Relaxed structures: amorphous Hf0.9Lu0.1O1.95 on GaN

The learned potential PET-MAD made the insulator by melting and quenching. DFT then relaxed each cell, the stacks only partly.

A periodic stack with two interfaces, and hydrogen caps where the channel is cut (Ga120H18Hf32Lu4N120O79), relaxed in r2SCAN:
373
Lattice="9.5674 5.5237 0 -9.5674 5.5237 0 0 0 44.4889" pbc="T T T"
Ga 1.628 2.786 0.037
Ga 4.815 2.818 0.03
Ga 3.157 5.534 0.005
Ga -1.596 8.285 0.039
Ga 4.78 8.254 -0.002
Ga -1.586 2.778 0.054
Ga -3.171 5.534 0.103
Ga 0.002 5.544 0.114
N 3.231 1.864 0.643
N -7.922 4.643 0.581
N -4.777 4.587 0.63
N 4.806 4.67 0.602
N 0.023 7.407 0.64
N 3.16 7.389 0.63
N 6.371 7.361 0.639
N -1.541 10.152 0.598
N 0.038 1.873 0.666
N -1.585 4.612 0.705
N 1.591 4.614 0.692
N -3.196 7.383 0.691
Ga 0.007 1.844 2.6
Ga -7.966 4.608 2.561
Ga -4.789 4.598 2.588
Ga -1.594 4.6 2.628
Ga 1.597 4.602 2.617
Ga 4.789 4.619 2.571
Ga 7.98 4.612 2.566
Ga -6.372 7.365 2.592
Ga -3.193 7.369 2.619
Ga 0.007 7.377 2.597
Ga 3.182 7.37 2.58
Ga 6.373 7.359 2.585
N 0 0 3.237
N -4.784 2.762 3.237
N -1.595 2.762 3.237
N 1.595 2.762 3.237
N 4.784 2.762 3.237
N -6.378 5.524 3.237
N -3.189 5.524 3.237
N 0 5.524 3.237
N 3.189 5.524 3.237
N 6.378 5.524 3.237
N -1.595 8.286 3.237
N 1.595 8.286 3.237
Ga 0 0 5.194
Ga -4.784 2.762 5.194
Ga -1.595 2.762 5.194
Ga 1.595 2.762 5.194
Ga 4.784 2.762 5.194
Ga -6.378 5.524 5.194
Ga -3.189 5.524 5.194
Ga 0 5.524 5.194
Ga 3.189 5.524 5.194
Ga 6.378 5.524 5.194
Ga -1.595 8.286 5.194
Ga 1.595 8.286 5.194
N -3.189 1.841 5.835
N 0 1.841 5.835
N 3.189 1.841 5.835
N -7.973 4.603 5.835
N -4.784 4.603 5.835
N -1.595 4.603 5.835
N 1.595 4.603 5.835
N 4.784 4.603 5.835
N 7.973 4.603 5.835
N -3.189 7.365 5.835
N 0 7.365 5.835
N 3.189 7.365 5.835
Ga -3.189 1.841 7.792
Ga 0 1.841 7.792
Ga 3.189 1.841 7.792
Ga -7.973 4.603 7.792
Ga -4.784 4.603 7.792
Ga -1.595 4.603 7.792
Ga 1.595 4.603 7.792
Ga 4.784 4.603 7.792
Ga 7.973 4.603 7.792
Ga -3.189 7.365 7.792
Ga 0 7.365 7.792
Ga 3.189 7.365 7.792
N 0 0 8.432
N -4.784 2.762 8.432
N -1.595 2.762 8.432
N 1.595 2.762 8.432
N 4.784 2.762 8.432
N -6.378 5.524 8.432
N -3.189 5.524 8.432
N 0 5.524 8.432
N 3.189 5.524 8.432
N 6.378 5.524 8.432
N -1.595 8.286 8.432
N 1.595 8.286 8.432
Ga 0 0 10.389
Ga -4.784 2.762 10.389
Ga -1.595 2.762 10.389
Ga 1.595 2.762 10.389
Ga 4.784 2.762 10.389
Ga -6.378 5.524 10.389
Ga -3.189 5.524 10.389
Ga 0 5.524 10.389
Ga 3.189 5.524 10.389
Ga 6.378 5.524 10.389
Ga -1.595 8.286 10.389
Ga 1.595 8.286 10.389
N -3.189 1.841 11.029
N 0 1.841 11.029
N 3.189 1.841 11.029
N -7.973 4.603 11.029
N -4.784 4.603 11.029
N -1.595 4.603 11.029
N 1.595 4.603 11.029
N 4.784 4.603 11.029
N 7.973 4.603 11.029
N -3.189 7.365 11.029
N 0 7.365 11.029
N 3.189 7.365 11.029
H -3.189 1.841 12.049
H 0 1.841 12.049
H 3.189 1.841 12.049
H -7.973 4.603 12.049
H -1.595 4.603 12.049
H 4.784 4.603 12.049
H -3.189 7.365 12.049
H 0 7.365 12.049
H 3.189 7.365 12.049
H -3.189 1.841 16.009
H 0 1.841 16.009
H 3.189 1.841 16.009
H -7.973 4.603 16.009
H -1.595 4.603 16.009
H 4.784 4.603 16.009
H -3.189 7.365 16.009
H 0 7.365 16.009
H 3.189 7.365 16.009
N -3.189 1.841 17.029
N 0 1.841 17.029
N 3.189 1.841 17.029
N -7.973 4.603 17.029
N -4.784 4.603 17.029
N -1.595 4.603 17.029
N 1.595 4.603 17.029
N 4.784 4.603 17.029
N 7.973 4.603 17.029
N -3.189 7.365 17.029
N 0 7.365 17.029
N 3.189 7.365 17.029
Ga 0 0 17.669
Ga -4.784 2.762 17.669
Ga -1.595 2.762 17.669
Ga 1.595 2.762 17.669
Ga 4.784 2.762 17.669
Ga -6.378 5.524 17.669
Ga -3.189 5.524 17.669
Ga 0 5.524 17.669
Ga 3.189 5.524 17.669
Ga 6.378 5.524 17.669
Ga -1.595 8.286 17.669
Ga 1.595 8.286 17.669
N 0 0 19.626
N -4.784 2.762 19.626
N -1.595 2.762 19.626
N 1.595 2.762 19.626
N 4.784 2.762 19.626
N -6.378 5.524 19.626
N -3.189 5.524 19.626
N 0 5.524 19.626
N 3.189 5.524 19.626
N 6.378 5.524 19.626
N -1.595 8.286 19.626
N 1.595 8.286 19.626
Ga -3.189 1.841 20.266
Ga 0 1.841 20.266
Ga 3.189 1.841 20.266
Ga -7.973 4.603 20.266
Ga -4.784 4.603 20.266
Ga -1.595 4.603 20.266
Ga 1.595 4.603 20.266
Ga 4.784 4.603 20.266
Ga 7.973 4.603 20.266
Ga -3.189 7.365 20.266
Ga 0 7.365 20.266
Ga 3.189 7.365 20.266
N -3.189 1.841 22.223
N 0 1.841 22.223
N 3.189 1.841 22.223
N -7.973 4.603 22.223
N -4.784 4.603 22.223
N -1.595 4.603 22.223
N 1.595 4.603 22.223
N 4.784 4.603 22.223
N 7.973 4.603 22.223
N -3.189 7.365 22.223
N 0 7.365 22.223
N 3.189 7.365 22.223
Ga 0 0 22.863
Ga -4.784 2.762 22.863
Ga -1.595 2.762 22.863
Ga 1.595 2.762 22.863
Ga 4.784 2.762 22.863
Ga -6.378 5.524 22.863
Ga -3.189 5.524 22.863
Ga 0 5.524 22.863
Ga 3.189 5.524 22.863
Ga 6.378 5.524 22.863
Ga -1.595 8.286 22.863
Ga 1.595 8.286 22.863
N 0 0 24.82
N -4.784 2.762 24.82
N -1.595 2.762 24.82
N 1.595 2.762 24.82
N 4.784 2.762 24.82
N -6.378 5.524 24.82
N -3.189 5.524 24.82
N 0 5.524 24.82
N 3.189 5.524 24.82
N 6.378 5.524 24.82
N -1.595 8.286 24.82
N 1.595 8.286 24.82
Ga 4.784 4.608 25.435
Ga -3.179 7.366 25.443
Ga -3.197 1.845 25.468
Ga -0.007 1.834 25.468
Ga -4.794 4.598 25.488
Ga -1.595 4.604 25.46
Ga 1.593 4.599 25.464
Ga -6.381 7.351 25.457
Ga 0.004 7.365 25.485
Ga 3.184 7.37 25.476
Ga -1.592 10.125 25.467
Ga 1.588 10.121 25.488
N -0.029 1.813 27.415
N -1.615 4.6 27.401
N 1.586 4.568 27.427
N 4.775 4.608 27.358
N -6.389 7.308 27.399
N -3.167 7.364 27.371
N 3.164 7.359 27.419
N 6.342 7.359 27.413
N -1.601 10.106 27.42
N 1.557 10.095 27.433
N -4.816 4.582 27.471
N 0.002 7.337 27.451
Ga 4.768 2.758 27.939
Ga -1.623 2.737 28.042
Ga 1.587 2.704 28.007
Ga -3.22 5.536 27.993
Ga -0.009 5.487 28.043
Ga 3.188 5.509 28.008
Ga 6.37 5.503 28
Ga -6.428 5.485 28.125
Ga -1.586 8.276 28.065
Ga 1.588 8.266 28.128
Ga 4.754 8.258 28.109
Ga -0.024 11.023 28.094
O -4.616 8.279 29.711
O 1.631 2.573 29.849
O -1.729 2.948 29.843
O 6.408 5.603 29.849
O -0.016 5.377 29.94
O 3.28 5.445 29.852
O -3.143 5.687 29.868
O -6.713 5.285 29.953
O 9.471 5.551 29.953
O 4.534 8.098 29.972
O 1.559 8.197 29.989
O -1.5 8.301 29.956
Hf -1.731 4.611 30.809
Hf -3.306 7.61 30.922
Hf 4.805 6.286 30.962
Hf 1.406 1.015 31.141
Lu 1.831 4.354 31.109
Hf 0.111 7.619 31.299
Hf -6.343 3.764 31.381
Hf 7.875 5.226 31.37
O 6.301 3.864 32.011
O -1.7 6.489 31.979
O -0.342 0.903 32.251
O 0.892 5.941 32.266
O 6.473 6.557 32.255
O -4.776 7.299 32.258
O 3.635 4.947 32.367
O -6.896 5.481 32.441
O 4.111 7.567 32.427
O -0.642 9.245 32.361
O 1.435 2.651 32.478
O -4.599 4.32 32.498
O 1.651 8.479 32.525
O -1.889 3.891 32.676
Hf 4.725 3.561 33.313
Hf -3.546 2.711 33.467
Lu 2.461 6.627 33.459
Hf -5.201 5.891 33.713
Hf 0.227 1.842 34.035
Hf -1.682 5.647 33.953
Hf 0.344 9.196 34.233
O -3.352 6.708 34.38
O 3.686 2.255 34.468
O -8.702 5.598 34.509
O -1.786 1.76 34.568
O -0.792 7.406 34.599
O -3.345 4.228 34.895
O 5.677 4.279 34.899
O -0.389 4.623 35.071
O 5.038 7.165 35.085
O 1.955 8.091 35.099
O 2.559 5.381 35.205
O -1.338 9.949 35.249
O 1.376 2.589 35.576
Hf 6.803 5.841 35.556
O -5.655 5.495 35.681
Lu -2.548 8.203 35.754
Hf 1.089 4.425 36.323
Hf 3.223 7.038 36.32
Hf -6.314 7.368 36.404
Hf -4.17 4.397 36.753
O -4.416 7.723 37.067
O 3.591 8.807 37.347
O 7.214 5.66 37.475
O -2.553 5.392 37.615
O 4.453 5.924 37.607
O 1.825 6.067 37.575
O 2.592 3.451 37.677
O -7.603 6.283 37.659
O -3.258 2.864 37.767
O -1.957 8.322 37.808
O -0.092 3.562 38.008
O -5.021 5.508 38.431
Hf -6.821 4.641 38.589
Hf -3.437 7.024 38.735
Hf 5.965 6.621 38.842
Hf 2.995 5.157 38.904
Hf -1.192 9.885 38.888
Hf 1.053 2.106 38.984
Hf -1.845 3.98 39
O -0.51 0.829 39.223
O 0.847 9.512 39.178
O 6.545 4.893 39.815
O 4.31 6.425 40.082
O -2.638 2.383 40.19
O 2.468 3.513 40.188
O -3.093 5.293 40.174
O -2.069 7.749 40.241
O -4.624 7.855 40.235
O -0.613 5.043 40.309
O -7.364 6.212 40.302
O 1.808 6.045 40.35
O 3.134 9.202 40.454
O 0.138 2.665 40.76
O -0.892 9.998 40.971
Hf 1.144 10.067 41.246
Hf -1.271 1.254 41.391
Hf 3.374 2.073 41.484
Lu -4.594 4.441 41.507
Hf 1.032 4.455 41.464
Hf -1.717 6.212 41.543
Hf 3.074 7.233 41.477
Hf -3.033 9.17 41.487
O 1.585 8.499 42.513
O 0.36 0.329 42.618
O 6.738 5.416 42.556
O -6.023 5.774 42.563
O 4.566 8.183 42.627
O 1.962 2.992 42.716
O 4.888 2.989 42.662
O 2.779 5.684 42.699
O -1.832 8.007 42.719
O -1.597 2.559 42.769
O -3.125 5.415 42.755
O -0.135 5.543 42.762
Ga -6.312 5.571 44.442
Ga 6.432 5.556 44.392
Ga 1.591 8.326 44.427
Ga 0.057 0.069 44.452

A periodic stack with two interfaces, and hydrogen caps where the channel is cut (Ga120H18Hf32Lu4N120O79), relaxed in r2SCAN:
373
Lattice="9.5674 5.5237 0 -9.5674 5.5237 0 0 0 44.5312" pbc="T T T"
Ga 4.823 2.795 0.016
Ga -3.162 5.521 0.038
Ga 0.004 5.541 0.025
Ga 3.242 5.554 -0.003
Ga -1.584 2.802 0.056
Ga 6.405 5.516 0.066
Ga 1.619 2.774 0.35
N -7.941 4.672 0.588
N -6.343 7.367 0.629
N -3.138 7.394 0.604
N 0.049 7.384 0.611
N 3.192 7.384 0.626
N -3.166 1.849 0.651
N 0.012 1.864 0.671
N -4.757 4.606 0.658
N -1.566 4.624 0.69
N 1.629 4.628 0.652
N 4.796 4.617 0.673
N -1.573 10.128 0.67
Ga -0.017 1.831 2.637
Ga -7.965 4.612 2.552
Ga -4.781 4.599 2.584
Ga -1.594 4.609 2.614
Ga 1.599 4.63 2.629
Ga 4.785 4.607 2.605
Ga -6.354 7.347 2.618
Ga -3.171 7.372 2.564
Ga 0.006 7.378 2.562
Ga 3.187 7.375 2.571
Ga 6.372 7.367 2.591
Ga -1.594 10.118 2.592
N 0 0 3.237
N -4.784 2.762 3.237
N -1.595 2.762 3.237
N 1.595 2.762 3.237
N 4.784 2.762 3.237
N -6.378 5.524 3.237
N -3.189 5.524 3.237
N 0 5.524 3.237
N 3.189 5.524 3.237
N 6.378 5.524 3.237
N -1.595 8.286 3.237
N 1.595 8.286 3.237
Ga 0 0 5.194
Ga -4.784 2.762 5.194
Ga -1.595 2.762 5.194
Ga 1.595 2.762 5.194
Ga 4.784 2.762 5.194
Ga -6.378 5.524 5.194
Ga -3.189 5.524 5.194
Ga 0 5.524 5.194
Ga 3.189 5.524 5.194
Ga 6.378 5.524 5.194
Ga -1.595 8.286 5.194
Ga 1.595 8.286 5.194
N -3.189 1.841 5.834
N 0 1.841 5.834
N 3.189 1.841 5.834
N -7.973 4.603 5.834
N -4.784 4.603 5.834
N -1.595 4.603 5.834
N 1.595 4.603 5.834
N 4.784 4.603 5.834
N 7.973 4.603 5.834
N -3.189 7.365 5.834
N 0 7.365 5.834
N 3.189 7.365 5.834
Ga -3.189 1.841 7.791
Ga 0 1.841 7.791
Ga 3.189 1.841 7.791
Ga -7.973 4.603 7.791
Ga -4.784 4.603 7.791
Ga -1.595 4.603 7.791
Ga 1.595 4.603 7.791
Ga 4.784 4.603 7.791
Ga 7.973 4.603 7.791
Ga -3.189 7.365 7.791
Ga 0 7.365 7.791
Ga 3.189 7.365 7.791
N 0 0 8.432
N -4.784 2.762 8.432
N -1.595 2.762 8.432
N 1.595 2.762 8.432
N 4.784 2.762 8.432
N -6.378 5.524 8.432
N -3.189 5.524 8.432
N 0 5.524 8.432
N 3.189 5.524 8.432
N 6.378 5.524 8.432
N -1.595 8.286 8.432
N 1.595 8.286 8.432
Ga 0 0 10.389
Ga -4.784 2.762 10.389
Ga -1.595 2.762 10.389
Ga 1.595 2.762 10.389
Ga 4.784 2.762 10.389
Ga -6.378 5.524 10.389
Ga -3.189 5.524 10.389
Ga 0 5.524 10.389
Ga 3.189 5.524 10.389
Ga 6.378 5.524 10.389
Ga -1.595 8.286 10.389
Ga 1.595 8.286 10.389
N -3.189 1.841 11.029
N 0 1.841 11.029
N 3.189 1.841 11.029
N -7.973 4.603 11.029
N -4.784 4.603 11.029
N -1.595 4.603 11.029
N 1.595 4.603 11.029
N 4.784 4.603 11.029
N 7.973 4.603 11.029
N -3.189 7.365 11.029
N 0 7.365 11.029
N 3.189 7.365 11.029
H -3.189 1.841 12.049
H 0 1.841 12.049
H 3.189 1.841 12.049
H -7.973 4.603 12.049
H -1.595 4.603 12.049
H 4.784 4.603 12.049
H -3.189 7.365 12.049
H 0 7.365 12.049
H 3.189 7.365 12.049
H -3.189 1.841 16.009
H 0 1.841 16.009
H 3.189 1.841 16.009
H -7.973 4.603 16.009
H -1.595 4.603 16.009
H 4.784 4.603 16.009
H -3.189 7.365 16.009
H 0 7.365 16.009
H 3.189 7.365 16.009
N -3.189 1.841 17.029
N 0 1.841 17.029
N 3.189 1.841 17.029
N -7.973 4.603 17.029
N -4.784 4.603 17.029
N -1.595 4.603 17.029
N 1.595 4.603 17.029
N 4.784 4.603 17.029
N 7.973 4.603 17.029
N -3.189 7.365 17.029
N 0 7.365 17.029
N 3.189 7.365 17.029
Ga 0 0 17.669
Ga -4.784 2.762 17.669
Ga -1.595 2.762 17.669
Ga 1.595 2.762 17.669
Ga 4.784 2.762 17.669
Ga -6.378 5.524 17.669
Ga -3.189 5.524 17.669
Ga 0 5.524 17.669
Ga 3.189 5.524 17.669
Ga 6.378 5.524 17.669
Ga -1.595 8.286 17.669
Ga 1.595 8.286 17.669
N 0 0 19.626
N -4.784 2.762 19.626
N -1.595 2.762 19.626
N 1.595 2.762 19.626
N 4.784 2.762 19.626
N -6.378 5.524 19.626
N -3.189 5.524 19.626
N 0 5.524 19.626
N 3.189 5.524 19.626
N 6.378 5.524 19.626
N -1.595 8.286 19.626
N 1.595 8.286 19.626
Ga -3.189 1.841 20.266
Ga 0 1.841 20.266
Ga 3.189 1.841 20.266
Ga -7.973 4.603 20.266
Ga -4.784 4.603 20.266
Ga -1.595 4.603 20.266
Ga 1.595 4.603 20.266
Ga 4.784 4.603 20.266
Ga 7.973 4.603 20.266
Ga -3.189 7.365 20.266
Ga 0 7.365 20.266
Ga 3.189 7.365 20.266
N -3.189 1.841 22.223
N 0 1.841 22.223
N 3.189 1.841 22.223
N -7.973 4.603 22.223
N -4.784 4.603 22.223
N -1.595 4.603 22.223
N 1.595 4.603 22.223
N 4.784 4.603 22.223
N 7.973 4.603 22.223
N -3.189 7.365 22.223
N 0 7.365 22.223
N 3.189 7.365 22.223
Ga 0 0 22.863
Ga -4.784 2.762 22.863
Ga -1.595 2.762 22.863
Ga 1.595 2.762 22.863
Ga 4.784 2.762 22.863
Ga -6.378 5.524 22.863
Ga -3.189 5.524 22.863
Ga 0 5.524 22.863
Ga 3.189 5.524 22.863
Ga 6.378 5.524 22.863
Ga -1.595 8.286 22.863
Ga 1.595 8.286 22.863
N 0 0 24.82
N -4.784 2.762 24.82
N -1.595 2.762 24.82
N 1.595 2.762 24.82
N 4.784 2.762 24.82
N -6.378 5.524 24.82
N -3.189 5.524 24.82
N 0 5.524 24.82
N 3.189 5.524 24.82
N 6.378 5.524 24.82
N -1.595 8.286 24.82
N 1.595 8.286 24.82
Ga -4.787 4.615 25.444
Ga 4.786 4.594 25.426
Ga 3.186 7.372 25.435
Ga -0.005 1.832 25.485
Ga 3.186 1.838 25.461
Ga -7.976 4.621 25.483
Ga -1.599 4.592 25.48
Ga 1.581 4.601 25.471
Ga -3.191 7.381 25.484
Ga -0.014 7.352 25.48
Ga 6.384 7.358 25.467
Ga -1.592 10.114 25.481
N 4.755 4.571 27.333
N -0.025 1.808 27.442
N 3.149 1.819 27.392
N -1.64 4.548 27.437
N -4.794 4.629 27.373
N 1.556 4.591 27.436
N -0.038 7.304 27.434
N 6.361 7.315 27.426
N -3.22 7.403 27.437
N 3.164 7.395 27.373
N -1.611 10.073 27.423
N -7.999 4.64 27.451
Ga -4.781 2.781 27.95
Ga 3.188 5.519 27.922
Ga 1.579 2.739 28.035
Ga 6.332 5.444 28.006
Ga -3.208 5.557 27.998
Ga 1.539 8.294 27.953
Ga -1.628 2.698 28.113
Ga 4.713 2.762 28.06
Ga -6.371 5.529 28.09
Ga -0.054 5.464 28.123
Ga 9.501 5.497 28.125
Ga -1.611 8.251 28.174
O 3.424 5.708 29.706
O 4.294 2.936 29.841
O -4.783 3.027 29.778
O 6.25 5.205 29.842
O -3.205 5.748 29.841
O 1.5 8.44 29.793
O 1.51 2.69 29.902
O -6.072 5.679 29.936
O -1.503 2.364 29.961
O -0.326 5.128 29.965
O -1.369 8.003 29.993
O -0.42 10.786 29.968
Lu 3.124 7.548 30.795
Hf -4.527 4.63 30.991
Hf -0.02 3.318 31.116
Hf 4.505 4.655 31.077
Hf 3.009 1.826 31.215
Hf 7.561 6.047 31.17
Hf -1.68 6.245 31.212
Hf 0.221 9.201 31.199
O -2.789 4.632 32.056
O -8.14 5.27 32.111
O 3.035 5.871 32.144
O 5.783 5.875 32.218
O -0.483 7.53 32.234
O -5.325 3.227 32.302
O 3.998 3.153 32.27
O -1.142 2.006 32.409
O 1.354 2.369 32.378
O -0.183 4.899 32.519
O -5.5 5.874 32.479
O 1.744 8.199 32.463
O -1.21 10.137 32.473
O -2.873 7.26 32.84
Hf -6.839 4.274 33.412
Hf 1.061 6.377 33.36
Hf 0.417 1.038 33.65
Lu 4.328 6.632 33.704
Lu -2.064 3.552 33.812
Hf -1.508 8.357 33.98
Hf -4.344 6.566 34.135
O 1.033 10.357 34.627
O -3.635 2.309 34.718
O 2.495 5.819 34.655
O -0.01 7.323 34.698
O 3.256 8.29 34.74
O -1.117 1.681 35
O -3.485 4.879 35.018
O -5.96 5.289 35.068
O -5.094 8.004 35.129
O 1.432 1.824 35.201
O 7.358 4.382 35.227
O -0.927 4.368 35.361
O 5.031 5.257 35.402
O -2.621 7.301 35.432
Hf 6.789 6.309 35.8
Hf -4.942 3.552 35.944
Hf 5.775 3.344 36.315
Hf -7.755 5.534 36.438
Hf 0.207 2.913 36.542
Hf 3.197 5.633 36.504
O 1.476 4.523 36.7
Hf -2.151 5.409 36.662
O 4.669 7.265 36.994
O 0.216 0.98 37.333
O 4.152 4.056 37.545
O -6.316 4.186 37.516
O -3.701 4.282 37.592
O -6.513 6.762 37.587
O 0.737 9.632 37.569
O 7.206 6.511 37.708
O 2.005 6.712 37.729
O -1.033 4.092 37.78
O -3.695 6.961 37.818
O -0.969 6.595 37.924
O -2.409 9.354 37.873
Hf 8.686 5.116 38.381
Hf 0.527 5.278 38.444
Hf -5.096 5.614 38.528
O 1.171 3.121 38.581
Hf 3.054 2.92 38.794
Hf 1.904 8.435 38.822
Lu 5.7 7.708 38.931
Hf -2.199 7.77 39.166
O -0.572 8.825 39.719
O 3.719 8.114 39.782
O -5.689 7.048 39.997
O 1.253 6.837 40.096
O 8.697 5.741 40.294
O -2.387 2.912 40.412
O 3.095 4.381 40.353
O 0.092 4.562 40.372
O -4.681 4.851 40.385
O 5.84 6.055 40.376
O -2.455 6.169 40.421
O 1.812 9.819 40.366
O -3.627 8.576 40.481
Hf -1.655 4.521 41.429
Hf 4.935 4.568 41.426
Hf 1.611 5.468 41.395
Hf -2.079 1.2 41.54
Hf -6.039 3.768 41.494
Hf -4.292 6.677 41.485
Hf 0.076 9.598 41.543
O -5.88 5.599 42.621
O -1.148 8.501 42.645
O 1.722 8.686 42.64
O -0.316 0.201 42.712
O 4.804 2.816 42.714
O 0.053 5.302 42.734
O 3.253 5.396 42.687
O -3.014 5.505 42.745
O 4.699 8.263 42.694
O -1.552 2.836 42.757
O 6.316 5.477 42.757
Ga -6.301 5.533 44.432
Ga -1.529 8.317 44.413
Ga -0.018 0.028 44.52
Ga -4.758 2.763 44.491
Ga 1.627 8.338 44.463
